Relaxed point defects in Na8SrZnW2N8 (C2)

Each is one defect in a periodic cell, named by the atoms that it adds and removes. Nearby atoms may have rearranged, and its site needn't be the most stable one. Unless it was free, the lattice is the bulk crystal's, which may come from another functional.

One interstitial N atom (N33Na32Sr4W8Zn4, charge -3), loosely relaxed in r2SCAN:
81
Lattice="8.1135 0 7.6752 8.6504 0 -7.8395 0.2684 9.326 -7.7573" pbc="T T T"
N 9.04 7.694 -13.645
Na 8.855 9.192 -11.825
Sr 8.858 6.039 -11.742
Na 10.889 8.701 -10.118
N 9.256 4.059 -10.048
N 5.151 8.661 -9.994
W 6.486 7.268 -9.856
N 13.473 8.637 -9.921
N 8.23 7.942 -9.821
Na 11.258 5.73 -9.676
N 6.223 6.175 -8.361
Na 8.456 3.242 -7.951
Na 8.674 6.349 -7.866
Na 8.734 9.264 -7.876
Na 12.838 7.679 -7.827
Na 4.561 7.787 -7.759
N 2.405 8.41 -7.668
N 6.888 1.537 -7.332
N 11.084 6.142 -7.22
Na 10.612 3.93 -6.248
W 2.265 7.336 -6.194
Na 10.56 0.88 -6.142
Na 14.74 5.596 -6.07
Na 6.099 5.603 -6.028
N 13.356 3.241 -5.871
N 9.076 7.958 -5.875
Na 14.934 8.775 -5.947
W 6.638 2.569 -5.802
N 4.88 3.182 -5.751
W 10.818 7.286 -5.774
Na 6.539 8.783 -5.776
N 8.001 3.95 -5.683
N 12.218 8.639 -5.703
N 4.045 8.602 -5.572
N 6.871 1.524 -4.232
Na 12.533 4.625 -4.114
N 10.973 6.393 -4.105
Sr 12.761 1.18 -4.031
Zn 8.548 2.791 -4.012
Na 4.248 4.743 -4.026
N 2.556 6.512 -4.047
Zn 4.261 7.446 -4.031
Zn 12.733 7.535 -3.992
Sr 4.333 1.353 -3.865
Sr 8.486 5.917 -3.947
Na 8.564 9.203 -3.913
N 10.23 1.568 -3.778
N 14.353 6.234 -3.758
N 6.002 6.234 -3.689
N 8.99 3.915 -2.309
Na 14.508 4.218 -2.252
W 10.415 2.59 -2.178
N 12.159 3.265 -2.149
N 3.812 3.417 -2.145
Na 6.243 4.16 -2.099
W 6.142 7.244 -2.085
N 7.888 7.893 -2.092
Na 10.639 8.847 -2.141
Na 15.076 0.856 -1.961
Na 6.795 0.925 -1.904
W 2.054 2.8 -1.945
Na 10.779 5.747 -1.742
N 10.186 1.516 -0.678
N 5.906 6.111 -0.604
Na 12.612 1.468 -0.233
N 1.88 2.207 -0.226
Na 8.289 6.315 -0.17
Na 8.423 9.202 -0.068
Na 8.548 3.262 -0.029
Na 12.396 4.384 -0.026
Na 4.224 4.463 -0.008
Na 4.18 1.391 0.083
N 6.712 1.538 0.436
N 10.607 5.679 0.625
Na 10.106 0.996 1.747
W 6.442 2.557 1.976
N 7.821 3.872 2.162
Na 10.242 4.234 2.284
N 6.618 1.506 3.571
Zn 8.212 2.776 3.933
N 9.922 1.516 4.301

N in place of one Sr atom (N33Na32Sr3W8Zn4, charge -3), loosely relaxed in r2SCAN:
80
Lattice="8.1135 0 7.6752 8.6504 0 -7.8395 0.2684 9.326 -7.7573" pbc="T T T"
N 9.371 7.923 -13.531
Sr 8.798 5.872 -11.656
Na 8.77 9.242 -11.691
N 9.24 3.836 -9.995
N 13.471 8.573 -9.969
N 5.046 8.58 -9.943
Na 10.891 8.817 -9.861
W 6.454 7.259 -9.839
N 8.204 7.935 -9.845
Na 11.157 5.484 -9.586
N 6.262 6.194 -8.333
Na 8.667 6.524 -7.866
Na 8.647 3.076 -7.815
Na 12.812 4.491 -7.752
Na 4.426 7.628 -7.753
Na 12.785 7.678 -7.798
Na 0.308 9.226 -7.671
N 6.877 1.44 -7.306
N 11.064 6.088 -7.228
N 2.707 6.13 -7.03
N 9.201 8.474 -6.217
Na 10.376 0.943 -5.961
Na 14.567 5.53 -6.007
Na 14.865 8.734 -5.97
Na 6.77 8.786 -6.001
W 6.614 2.498 -5.793
N 4.85 3.168 -5.817
N 13.329 3.247 -5.781
Na 6.774 5.706 -5.769
W 10.675 7.195 -5.767
N 8.056 3.74 -5.67
N 12.219 8.571 -5.69
Na 10.358 4.311 -5.624
N 8.666 7.181 -5.606
W 2.473 7.257 -5.603
N 3.898 8.585 -5.559
N 6.786 1.475 -4.196
N 10.994 6.343 -4.108
Zn 12.71 7.451 -4.054
Sr 4.282 1.186 -3.954
Sr 12.767 1.261 -3.961
N 2.657 6.272 -3.976
Na 8.543 9.007 -4.021
Zn 8.434 2.807 -3.883
Na 4.411 4.563 -3.918
Na 12.56 4.658 -3.872
Zn 4.429 7.441 -3.845
N 10.222 1.538 -3.68
N 14.402 6.196 -3.738
Na 8.748 5.975 -3.465
N 6.047 6.163 -3.505
N 8.933 3.852 -2.211
Na 10.509 8.519 -2.164
W 10.434 2.623 -2.132
N 12.236 3.169 -2.128
Na 14.658 4.151 -2.099
Na 15.164 0.857 -1.979
W 2.008 2.507 -1.993
N 3.745 3.211 -1.985
Na 6.445 4.224 -1.98
W 6.245 7.236 -1.968
Na 6.483 0.979 -1.91
N 7.961 7.972 -1.916
N 10.234 1.582 -0.618
N 1.779 1.474 -0.467
Na 8.407 0.188 -0.353
N 6 6.17 -0.446
Na 12.63 1.634 -0.191
Na 12.474 4.694 -0.225
Na 8.558 6.295 -0.124
Na 4.17 1.566 0.016
Na 8.453 3.134 -0.041
N 6.584 1.626 0.37
Na 10.241 0.915 1.651
Na 10.54 4.121 1.92
W 6.411 2.569 1.965
N 7.841 3.882 2.147
N 6.621 1.434 3.478
Zn 8.285 2.667 3.802
N 9.927 1.446 4.118

N in place of one Sr atom (N33Na32Sr3W8Zn4, charge +2, atomic moments summing to 0.6 μB), loosely relaxed in r2SCAN:
80
Lattice="8.1135 0 7.6752 8.6504 0 -7.8395 0.2684 9.326 -7.7573" pbc="T T T"
N 9.309 7.855 -13.624
Na 8.719 9.208 -11.761
Sr 8.824 5.821 -11.682
N 9.232 3.839 -9.983
N 5.102 8.572 -9.973
Na 10.612 8.829 -9.858
W 6.524 7.255 -9.831
N 8.265 7.951 -9.764
Na 11 5.511 -9.62
N 6.205 6.211 -8.35
Na 12.928 7.734 -8.087
Na 8.663 3.215 -7.749
Na 12.696 4.517 -7.726
Na 4.546 7.923 -7.738
Na 0.289 9.229 -7.689
Na 8.476 6.431 -7.593
N 11.035 6.2 -7.324
N 2.811 6.238 -7.206
N 6.966 1.758 -7.047
Na 5.176 5.416 -6.462
Na 14.733 5.568 -6.122
Na 10.37 0.952 -5.957
N 9.312 8.178 -5.989
Na 14.867 8.898 -5.959
N 13.46 3.253 -5.897
Na 6.766 8.83 -5.923
W 10.971 7.332 -5.836
N 12.459 8.549 -5.765
W 2.442 7.277 -5.74
W 6.507 2.778 -5.58
N 4.721 3.109 -5.633
N 3.794 8.649 -5.578
N 7.635 4.49 -5.52
Na 10.14 4.467 -5.377
N 7.588 5.441 -4.593
N 11.125 6.331 -4.239
Sr 12.849 1.324 -4.102
Na 12.786 4.566 -4.119
N 2.713 6.229 -4.117
N 6.824 1.839 -3.964
Zn 12.839 7.449 -4.013
Na 8.655 9.081 -3.955
Sr 4.321 1.226 -3.769
N 6.551 5.6 -3.807
Zn 4.11 7.586 -3.833
Na 4.332 4.528 -3.697
N 14.459 6.207 -3.744
N 10.223 1.491 -3.642
Zn 8.497 2.648 -3.464
Na 9.248 5.971 -3.004
N 5.154 8.39 -2.474
N 12.389 3.14 -2.225
W 6.457 7.003 -2.245
Na 15.186 0.865 -2.063
W 10.622 2.547 -2.089
N 9.207 3.868 -2.08
Na 14.663 4.153 -1.997
N 8.06 7.817 -1.984
W 1.982 2.514 -1.931
N 3.726 3.196 -1.883
Na 10.608 8.742 -1.931
Na 6.625 0.823 -1.812
Na 6.298 3.8 -1.706
Na 11.872 5.391 -1.496
N 6.041 6.046 -0.743
N 10.439 1.483 -0.586
N 1.723 1.487 -0.41
Na 8.544 0.082 -0.143
Na 12.728 1.942 -0.085
Na 8.521 6.162 -0.058
Na 8.631 3.01 -0.024
Na 4.196 1.696 0.075
N 6.723 1.579 0.347
Na 10.354 1.005 1.739
Na 10.553 4.173 1.801
W 6.536 2.57 1.909
N 7.96 3.886 2.089
N 6.716 1.437 3.427
Zn 8.35 2.688 3.796
N 9.978 1.43 4.182

N in place of one Zn atom (N33Na32Sr4W8Zn3, charge +2, atomic moments summing to 0.8 μB), loosely relaxed in r2SCAN:
80
Lattice="8.1135 0 7.6752 8.6504 0 -7.8395 0.2684 9.326 -7.7573" pbc="T T T"
N 9.35 7.928 -13.62
Na 8.686 9.248 -11.766
Sr 8.771 5.926 -11.707
N 9.293 3.901 -10.065
N 5.045 8.651 -10.087
N 13.488 8.598 -10.027
W 6.432 7.302 -9.902
N 8.184 7.976 -9.84
Na 11.105 5.524 -9.702
Na 10.66 8.577 -9.547
N 6.102 6.245 -8.417
Na 8.687 3.014 -7.976
Na 12.846 7.671 -7.914
Na 8.54 6.172 -7.767
Na 4.454 7.902 -7.8
Na 8.512 9.127 -7.777
Na 4.473 4.533 -7.7
N 11.036 6.228 -7.418
N 2.728 6.204 -7.238
N 7.097 1.445 -7.064
Na 15.025 8.552 -6.261
Na 10.27 0.969 -6.08
N 7.951 4.188 -6.088
Na 14.587 5.505 -6.099
Na 6.062 5.718 -6.051
Na 10.695 4.201 -6.024
N 13.24 3.221 -5.89
W 10.817 7.261 -5.888
W 6.852 2.752 -5.767
N 5.057 3.221 -5.762
N 9.061 7.898 -5.839
N 12.226 8.623 -5.783
W 2.456 7.28 -5.737
Na 6.472 8.806 -5.727
N 3.823 8.649 -5.562
N 11.026 6.196 -4.318
Sr 8.496 5.874 -4.062
N 2.62 6.245 -4.15
Zn 12.752 7.486 -4.141
Sr 12.689 1.224 -3.961
Sr 4.362 1.291 -4.017
Na 4.293 4.602 -3.989
Na 12.719 4.573 -4.049
Zn 4.295 7.457 -3.855
Na 8.502 9.239 -3.944
N 9.704 1.941 -3.768
N 7.323 2.172 -3.839
N 14.385 6.247 -3.81
N 6.007 6.226 -3.684
N 8.549 2.574 -3.427
N 8.677 3.544 -2.484
Na 6.194 4.142 -2.169
Na 10.596 8.856 -2.239
W 2.068 2.574 -2.103
N 3.815 3.246 -2.083
Na 14.731 4.233 -2.12
W 6.243 7.239 -2.089
N 7.997 7.88 -2.084
N 12.214 3.254 -2.038
Na 15.063 0.905 -1.897
W 10.517 2.603 -1.948
Na 11.244 5.828 -1.931
Na 6.527 0.954 -1.765
N 1.825 1.5 -0.606
N 10.222 1.466 -0.572
N 6.008 6.171 -0.579
Na 8.551 9.191 -0.167
Na 8.266 3.052 -0.101
Na 4.211 4.571 -0.073
Na 8.417 6.358 -0.076
Na 4.159 1.675 0.009
Na 12.683 1.471 0.109
N 6.59 1.448 0.526
Na 9.99 0.883 1.734
Na 10.288 4.196 1.889
W 6.343 2.554 1.998
N 7.763 3.881 2.094
N 6.511 1.557 3.614
Zn 8.242 2.777 3.802
N 9.99 1.549 3.983

N in place of one W atom (N33Na32Sr4W7Zn4, charge -3), loosely relaxed in r2SCAN:
80
Lattice="8.1135 0 7.6752 8.6504 0 -7.8395 0.2684 9.326 -7.7573" pbc="T T T"
N 9.312 7.869 -13.707
Sr 8.764 5.96 -11.848
N 13.264 8.646 -10.078
N 9.264 3.905 -10.035
N 8.197 8.004 -10.009
N 5.075 8.602 -10.035
W 6.491 7.284 -9.898
Na 10.986 5.712 -9.704
N 6.311 6.333 -8.302
Na 4.479 7.807 -7.854
Na 12.597 7.753 -7.934
Na 8.775 2.97 -7.839
Na 12.645 4.541 -7.834
Na 4.631 4.694 -7.836
Na 8.374 8.8 -7.811
Na 8.553 5.917 -7.529
N 2.717 6.237 -7.415
N 7.032 1.532 -7.298
N 10.954 6.091 -7.253
Na 10.379 0.883 -6.211
Na 14.477 5.54 -6.133
N 13.353 3.238 -5.977
Na 6.055 5.598 -5.953
N 7.974 4.127 -5.874
W 2.424 7.226 -5.877
Na 15.05 8.859 -5.913
W 6.758 2.658 -5.785
N 4.979 3.288 -5.817
W 10.771 7.174 -5.757
N 9.051 7.914 -5.774
N 12.197 8.501 -5.7
N 3.819 8.577 -5.687
Na 10.406 3.937 -5.55
Na 6.417 8.767 -5.622
N 6.828 1.551 -4.281
N 2.582 6.163 -4.308
Na 8.707 0.115 -4.073
Sr 12.608 1.353 -4.076
N 10.299 1.871 -4.129
N 10.972 6.176 -4.14
Sr 4.381 1.278 -4.04
Na 4.229 4.562 -3.982
Zn 12.684 7.397 -3.992
Na 12.647 4.465 -3.944
Sr 8.334 5.889 -3.932
Zn 4.134 7.508 -3.921
Na 8.511 9.276 -3.892
N 14.359 6.124 -3.727
N 5.835 6.318 -3.713
Zn 9.088 2.926 -3.213
Na 10.775 0.615 -2.054
W 2.036 2.559 -2.117
N 8.415 4.267 -2.122
W 6.018 7.31 -2.102
N 7.756 7.99 -2.087
Na 10.587 8.656 -2.133
Na 6.775 0.993 -2.011
Na 14.861 0.977 -1.96
N 3.771 3.245 -2.048
Na 6.123 4.203 -2.017
Na 14.894 4.179 -2.027
Na 10.622 5.041 -1.861
N 12.319 2.844 -1.743
N 11.348 3.016 -0.823
N 1.827 1.405 -0.681
N 5.727 6.254 -0.597
Na 8.292 6.078 -0.357
N 10.68 2.022 -0.216
Na 8.5 2.965 -0.247
Na 8.353 9.167 -0.175
Na 4.266 1.629 -0.129
Na 12.851 1.426 0.133
N 6.707 1.39 0.463
Na 10.589 3.991 1.421
Na 9.999 0.858 1.675
W 6.436 2.544 1.914
N 7.806 3.903 2.022
N 6.572 1.585 3.553
Zn 8.283 2.833 3.742
N 9.964 1.579 3.947

N in place of one W atom (N33Na32Sr4W7Zn4, charge -2, atomic moments summing to 0.6 μB), loosely relaxed in r2SCAN:
80
Lattice="8.1135 0 7.6752 8.6504 0 -7.8395 0.2684 9.326 -7.7573" pbc="T T T"
N 9.334 7.864 -13.721
Sr 8.779 5.969 -11.853
N 5.075 8.622 -10.057
N 9.262 3.915 -10.022
N 8.201 8.035 -10.04
N 13.238 8.682 -10.034
W 6.486 7.31 -9.911
Na 10.954 5.694 -9.688
N 6.318 6.368 -8.313
Na 12.606 7.672 -7.922
Na 4.47 7.82 -7.868
Na 8.765 2.973 -7.835
Na 12.655 4.544 -7.828
Na 4.632 4.699 -7.783
Na 8.288 8.729 -7.796
Na 8.541 5.903 -7.532
N 2.745 6.189 -7.395
N 7.001 1.545 -7.331
N 10.94 6.085 -7.243
Na 10.382 0.87 -6.203
Na 14.528 5.518 -6.142
N 13.38 3.234 -5.987
N 7.93 4.143 -5.89
Na 6.027 5.638 -5.943
W 2.438 7.207 -5.874
Na 15.035 8.847 -5.946
W 6.718 2.674 -5.824
N 4.919 3.276 -5.838
W 10.751 7.185 -5.762
N 9.028 7.91 -5.765
N 12.169 8.528 -5.739
N 3.833 8.556 -5.68
Na 10.366 3.938 -5.566
Na 6.446 8.754 -5.607
N 6.806 1.575 -4.32
N 2.597 6.152 -4.301
Na 8.644 0.142 -4.138
Sr 12.63 1.307 -4.128
N 10.315 1.829 -4.094
N 10.97 6.203 -4.136
Sr 4.368 1.288 -4.025
Na 12.643 4.484 -4.007
Zn 12.683 7.41 -4.01
Na 4.274 4.564 -3.939
Sr 8.329 5.886 -3.931
Zn 4.133 7.499 -3.892
Na 8.524 9.277 -3.881
N 14.365 6.142 -3.738
N 5.839 6.35 -3.686
Zn 9.149 2.918 -3.161
Na 10.614 0.341 -2.14
W 2.043 2.572 -2.104
N 8.472 4.272 -2.093
W 6.025 7.346 -2.078
N 7.759 8.013 -2.073
Na 10.597 8.708 -2.148
Na 6.796 1.033 -2.025
Na 14.909 0.988 -1.972
N 3.778 3.253 -2.034
Na 6.168 4.228 -1.986
Na 14.926 4.239 -2.029
Na 10.647 5.155 -1.886
N 12.313 2.97 -1.783
N 11.395 2.868 -0.917
N 1.832 1.421 -0.667
N 5.766 6.269 -0.585
N 10.696 1.977 -0.333
Na 8.308 6.1 -0.331
Na 8.51 2.961 -0.227
Na 8.368 9.197 -0.163
Na 4.284 1.636 -0.14
Na 12.83 1.276 0.178
N 6.737 1.372 0.47
Na 10.537 4.045 1.618
Na 9.944 0.86 1.703
W 6.456 2.528 1.914
N 7.843 3.878 2.016
N 6.579 1.583 3.562
Zn 8.274 2.835 3.771
N 9.965 1.596 3.955

Zn in place of one N atom (N31Na32Sr4W8Zn5, charge +3), loosely relaxed in r2SCAN:
80
Lattice="8.1135 0 7.6752 8.6504 0 -7.8395 0.2684 9.326 -7.7573" pbc="T T T"
N 9.351 7.924 -13.563
Sr 8.714 5.891 -11.626
Na 8.963 9.256 -11.598
N 13.601 8.476 -10.12
N 9.178 3.907 -10.027
N 5.01 8.587 -10.05
Na 11.202 5.55 -9.846
W 6.393 7.237 -9.849
N 8.16 7.865 -9.817
Na 10.702 8.479 -9.373
N 6.065 6.201 -8.335
Na 12.581 4.573 -7.885
Na 8.645 6.271 -7.917
Na 13.031 7.878 -7.888
Na 8.745 3.08 -7.816
Na 4.431 7.898 -7.824
Na 8.547 9.2 -7.85
N 11.101 6.447 -7.647
N 6.887 1.528 -7.354
Na 10.462 0.91 -6.152
Na 6.222 5.535 -6.058
N 13.198 3.176 -5.979
Na 14.027 5.557 -5.997
W 10.882 7.251 -5.992
N 9.11 7.872 -5.871
Na 6.569 8.793 -5.92
W 6.667 2.57 -5.835
N 4.908 3.209 -5.83
W 2.397 7.215 -5.798
N 12.261 8.608 -5.757
Na 14.998 8.832 -5.752
N 8.078 3.895 -5.667
Na 10.733 3.911 -5.603
N 3.813 8.493 -5.609
N 11.147 6.063 -4.519
N 2.638 6.059 -4.355
N 6.892 1.519 -4.253
Sr 8.619 5.925 -4.131
Zn 12.727 7.46 -4.116
Sr 12.738 1.103 -4.048
Sr 4.34 1.282 -4.002
Na 12.878 4.354 -3.994
Na 4.418 4.511 -3.986
Zn 4.398 7.344 -3.998
Na 8.547 9.24 -3.993
N 10.268 1.738 -3.857
Zn 8.467 2.775 -3.946
N 6.078 6.119 -3.678
N 14.335 6.178 -3.741
Na 10.727 9.002 -2.312
W 10.519 2.497 -2.18
W 1.966 2.603 -2.129
N 3.7 3.306 -2.082
Na 11.615 5.668 -2.148
W 6.268 7.121 -2.101
N 8.135 7.769 -2.066
Na 6.662 0.858 -1.962
Na 15.034 0.956 -2.009
N 12.192 3.248 -2.033
Na 6.042 4.013 -1.882
Na 14.666 4.113 -1.808
Zn 9.378 6.957 -0.984
N 10.128 1.419 -0.74
N 1.772 1.465 -0.667
N 5.915 6.092 -0.619
Na 4.191 1.707 -0.184
Na 16.722 0.023 -0.147
Na 12.586 1.641 -0.071
Na 8.43 2.986 -0.12
Na 12.336 4.544 0.047
N 10.657 6.292 0.146
N 6.59 1.541 0.353
Na 7.809 5.836 0.731
Na 10.091 0.852 1.657
W 6.319 2.569 1.877
N 7.694 3.932 2.062
Na 10.3 3.874 2.247
N 6.532 1.488 3.444
Zn 8.102 2.776 3.806
N 9.918 1.649 3.905

W in place of one N atom (N31Na32Sr4W9Zn4, charge +1), loosely relaxed in r2SCAN:
80
Lattice="8.1135 0 7.6752 8.6504 0 -7.8395 0.2684 9.326 -7.7573" pbc="T T T"
N 9.308 7.888 -13.448
Sr 8.824 5.823 -11.563
Na 8.775 9.1 -11.436
N 13.544 8.602 -10.075
N 9.15 3.781 -9.908
N 5.213 8.684 -9.776
Na 11.258 5.478 -9.704
Na 11.062 8.933 -9.738
W 6.502 7.279 -9.546
N 8.33 7.939 -9.229
N 5.941 6.165 -8.222
Na 8.685 2.599 -7.854
Na 4.117 7.799 -7.898
Na 12.938 7.802 -7.885
Na 7.875 4.978 -7.723
W 9.557 7.207 -7.713
N 11.012 6.125 -7.437
N 6.872 1.373 -7.252
N 2.548 6.135 -7.166
Na 10.678 4.123 -6.202
Na 6.226 8.958 -6.166
Na 10.249 0.819 -5.88
Na 5.67 5.675 -5.933
Na 14.461 5.741 -5.917
W 6.679 2.497 -5.782
N 4.953 3.235 -5.803
N 13.217 3.374 -5.817
N 8.183 3.717 -5.759
Na 15.037 8.804 -5.836
W 2.406 7.208 -5.656
W 11.096 7.476 -5.687
N 3.817 8.551 -5.601
N 12.587 8.622 -5.611
N 6.872 1.511 -4.156
Sr 8.469 5.826 -4.212
Na 8.52 9.165 -4.245
N 2.661 6.168 -4.098
Sr 12.694 1.321 -4.007
Zn 8.573 2.676 -3.951
Na 12.425 4.819 -4.033
N 10.88 6.726 -3.982
Na 4.306 4.511 -3.881
Zn 4.348 7.476 -3.886
Sr 4.394 1.305 -3.813
Zn 12.867 7.59 -3.79
N 6.009 6.151 -3.66
N 10.178 1.424 -3.452
N 14.506 6.339 -3.519
N 8.989 4.013 -2.403
Na 14.483 4.103 -2.434
Na 10.349 8.767 -2.393
N 12.189 3.335 -2.267
N 8.014 7.876 -2.158
Na 15.165 0.845 -2.064
W 1.979 2.514 -2.052
W 10.426 2.745 -2.088
Na 6.415 4.159 -2.1
W 6.264 7.222 -2.109
N 3.705 3.239 -1.987
Na 6.642 1.006 -1.824
Na 10.399 5.845 -1.819
N 1.808 1.316 -0.634
N 6.011 6.198 -0.568
N 10.28 2.095 -0.366
Na 12.711 1.725 -0.201
Na 12.357 4.519 -0.197
Na 4.144 1.648 -0.081
Na 8.355 3.495 -0.081
Na 4.366 4.554 -0.06
Na 8.45 9.037 -0.103
Na 8.528 0.629 -0.038
Na 8.244 6.32 0.182
N 6.56 1.825 0.346
Na 10.524 1.063 1.681
Na 10.411 4.046 1.845
W 6.325 2.725 1.953
N 7.717 4.051 2.186
N 6.554 1.529 3.422
Zn 8.223 2.726 3.774
N 9.944 1.587 3.964

W in place of one N atom (N31Na32Sr4W9Zn4, charge -1), loosely relaxed in r2SCAN:
80
Lattice="8.1135 0 7.6752 8.6504 0 -7.8395 0.2684 9.326 -7.7573" pbc="T T T"
N 9.298 7.864 -13.473
Sr 8.788 5.762 -11.603
Na 8.82 9.082 -11.474
N 13.53 8.641 -10.082
N 9.057 3.717 -9.948
N 5.273 8.7 -9.71
Na 11.069 5.486 -9.65
Na 10.98 9 -9.643
W 6.572 7.292 -9.466
N 8.379 8.015 -9.185
N 5.985 6.161 -8.164
Na 4.109 7.763 -7.899
Na 12.898 7.864 -7.875
Na 8.712 2.587 -7.833
Na 7.991 5.004 -7.712
W 9.438 7.376 -7.534
N 10.858 6.186 -7.417
N 6.878 1.373 -7.267
N 2.54 6.05 -7.136
Na 6.196 8.87 -6.152
Na 10.694 4.144 -6.103
Na 10.287 0.797 -5.913
Na 5.777 5.648 -5.884
Na 14.391 5.804 -5.904
W 6.668 2.49 -5.792
N 4.929 3.209 -5.781
N 13.176 3.376 -5.836
N 8.146 3.741 -5.752
Na 15.033 8.802 -5.848
W 2.387 7.156 -5.646
W 11.242 7.326 -5.593
N 3.786 8.5 -5.604
N 12.641 8.596 -5.545
Na 8.578 9.08 -4.47
N 6.889 1.489 -4.182
Sr 12.728 1.334 -4.059
Sr 8.458 5.845 -4.144
N 2.628 6.158 -4.058
Zn 8.583 2.687 -3.969
Na 12.501 4.82 -4.007
N 10.879 6.723 -3.863
Sr 4.401 1.3 -3.787
Na 4.317 4.528 -3.813
Zn 4.292 7.479 -3.843
Zn 12.926 7.602 -3.702
N 5.976 6.126 -3.593
N 10.205 1.429 -3.493
N 14.561 6.358 -3.441
Na 10.282 8.733 -2.45
N 9.018 4 -2.388
N 12.217 3.335 -2.266
Na 14.54 4.107 -2.337
Na 15.277 0.848 -2.225
N 7.99 7.865 -2.174
W 1.922 2.501 -2.122
W 10.452 2.731 -2.11
W 6.233 7.234 -2.087
N 3.615 3.28 -1.982
Na 6.758 0.983 -1.888
Na 6.371 4.08 -1.85
Na 10.462 5.783 -1.78
N 1.763 1.245 -0.749
N 5.969 6.266 -0.512
N 10.315 2.037 -0.403
Na 12.776 1.724 -0.312
Na 4.126 1.658 -0.195
Na 12.405 4.496 -0.158
Na 8.503 3.599 -0.055
Na 8.412 9.035 -0.124
Na 4.246 4.633 -0.03
Na 8.398 0.813 0.086
N 6.504 2.177 0.063
Na 8.208 6.318 0.21
Na 10.622 0.897 1.595
W 6.291 2.782 1.802
Na 10.521 3.92 1.931
N 7.667 4.094 2.146
N 6.575 1.431 3.141
Zn 8.172 2.671 3.65
N 9.946 1.639 3.845

W in place of one N atom (N31Na32Sr4W9Zn4, charge +2, atomic moments summing to 0.8 μB), loosely relaxed in r2SCAN:
80
Lattice="8.1135 0 7.6752 8.6504 0 -7.8395 0.2684 9.326 -7.7573" pbc="T T T"
N 9.315 7.885 -13.458
Sr 8.839 5.831 -11.581
Na 8.799 9.13 -11.494
N 13.504 8.585 -10.055
N 9.146 3.776 -9.887
N 5.254 8.689 -9.796
Na 11.258 5.464 -9.718
Na 11.012 8.996 -9.721
W 6.556 7.316 -9.558
N 8.415 7.958 -9.297
N 6.079 6.276 -8.143
Na 7.85 4.816 -7.877
Na 4.155 7.823 -7.889
Na 8.691 2.524 -7.833
Na 12.948 7.811 -7.846
W 9.416 7.155 -7.709
N 10.916 6.166 -7.469
N 6.849 1.368 -7.249
N 2.584 6.143 -7.179
Na 10.683 4.098 -6.23
Na 6.194 8.989 -6.099
Na 10.282 0.818 -5.915
Na 5.694 5.663 -5.904
Na 14.457 5.73 -5.904
W 6.659 2.51 -5.794
N 4.925 3.233 -5.817
N 13.226 3.409 -5.807
N 8.162 3.746 -5.786
Na 15.025 8.812 -5.83
W 2.415 7.211 -5.666
W 11.039 7.475 -5.654
N 3.822 8.553 -5.594
N 12.53 8.587 -5.612
N 6.87 1.527 -4.17
Sr 8.421 5.801 -4.161
Na 8.509 9.183 -4.199
N 2.662 6.167 -4.106
Sr 12.695 1.307 -4.01
Zn 8.574 2.694 -3.98
Na 12.389 4.805 -4.032
N 10.899 6.725 -3.979
Na 4.305 4.503 -3.87
Zn 4.316 7.463 -3.86
Sr 4.403 1.317 -3.781
Zn 12.877 7.569 -3.784
N 5.991 6.136 -3.624
N 10.192 1.458 -3.515
N 14.498 6.322 -3.494
Na 14.526 4.015 -2.606
N 8.98 4.004 -2.397
Na 10.335 8.776 -2.359
N 12.187 3.338 -2.254
N 7.997 7.857 -2.154
W 10.423 2.736 -2.113
Na 6.419 4.153 -2.077
W 6.239 7.215 -2.083
Na 15.141 0.827 -2.049
W 1.978 2.512 -2.039
N 3.7 3.241 -1.971
Na 6.702 1.04 -1.833
Na 10.35 5.851 -1.801
N 1.824 1.298 -0.629
N 6 6.202 -0.534
N 10.271 1.978 -0.435
Na 12.715 1.776 -0.247
Na 12.435 4.589 -0.238
Na 4.151 1.664 -0.069
Na 8.385 3.472 -0.072
Na 4.385 4.537 -0.067
Na 8.431 9.011 -0.093
Na 8.492 0.618 0.057
Na 8.237 6.301 0.213
N 6.546 1.837 0.352
Na 10.569 1.144 1.699
Na 10.462 4.097 1.843
W 6.328 2.739 1.959
N 7.732 4.049 2.189
N 6.555 1.547 3.433
Zn 8.255 2.723 3.756
N 9.954 1.588 3.974
